Relaxed surfaces of MoTe2 (R32)

Miller indices refer to the conventional cell with roughly a = 12.8 Å, c = 44.9 Å. A slab's termination, or an adsorbate's site, needn't be the most stable one. Unless it was free, the lattice is the bulk crystal's, which may come from another functional.

A (0001) slab (26 Mo and 52 Te atoms), relaxed in r2SCAN+D4:
78
Lattice="12.7814 0 0 -6.3907 11.0691 0 0 0 25.686" pbc="T T F"
Te 5.408 0.286 7.306
Te 8.849 1.133 7.299
Te -0.488 1.988 7.301
Te 2.947 2.839 7.299
Te 6.391 3.69 7.295
Te 9.829 4.541 7.306
Te 0.491 5.393 7.299
Te 3.935 6.242 7.306
Te 7.376 7.097 7.299
Te -1.966 7.947 7.299
Te 1.475 8.798 7.299
Te 4.913 9.652 7.301
Te -4.425 10.498 7.301
Mo 10.816 0.573 9.093
Mo 1.479 1.416 9.093
Mo 4.913 2.282 9.092
Mo 8.349 3.114 9.092
Mo -0.98 3.975 9.093
Mo 2.452 4.821 9.095
Mo 5.91 5.673 9.092
Mo -3.441 6.535 9.095
Mo 0 7.379 9.092
Mo 3.438 8.233 9.093
Mo 6.877 9.08 9.093
Mo -2.459 9.93 9.093
Mo 0.989 10.782 9.095
Te 5.407 0.293 10.874
Te 8.852 1.132 10.891
Te -0.483 1.99 10.886
Te 2.945 2.836 10.891
Te 6.391 3.69 10.895
Te 9.824 4.536 10.874
Te 0.488 5.398 10.891
Te 3.941 6.24 10.874
Te 7.375 7.1 10.891
Te -1.96 7.947 10.891
Te 1.472 8.793 10.891
Te 4.909 9.656 10.886
Te -4.426 10.492 10.886
Te 1.964 0.577 14.8
Te 11.3 1.413 14.8
Te 7.862 2.277 14.795
Te 4.431 3.122 14.795
Te 0.984 3.969 14.795
Te -2.449 4.829 14.812
Te 6.879 5.671 14.795
Te 3.433 6.533 14.812
Te 0 7.379 14.791
Te -3.446 8.233 14.795
Te 5.908 9.079 14.8
Te 2.462 9.937 14.795
Te -0.984 10.776 14.812
Mo 7.38 0.287 16.591
Mo 3.932 1.139 16.593
Mo 0.486 1.989 16.593
Mo 9.829 2.836 16.593
Mo 6.391 3.69 16.594
Mo 2.949 4.534 16.591
Mo -0.48 5.396 16.594
Mo 8.843 6.248 16.591
Mo 5.411 7.094 16.593
Mo 1.958 7.955 16.594
Mo -1.478 8.787 16.594
Mo -4.911 9.653 16.593
Mo 4.425 10.496 16.593
Te 1.966 0.571 18.385
Te 11.304 1.417 18.385
Te 7.865 2.271 18.387
Te 4.425 3.122 18.387
Te 0.985 3.972 18.387
Te -2.456 4.827 18.38
Te 6.882 5.676 18.387
Te 3.438 6.528 18.38
Te 0 7.379 18.391
Te -3.444 8.23 18.387
Te 5.903 9.081 18.385
Te 2.459 9.936 18.387
Te -0.982 10.783 18.38
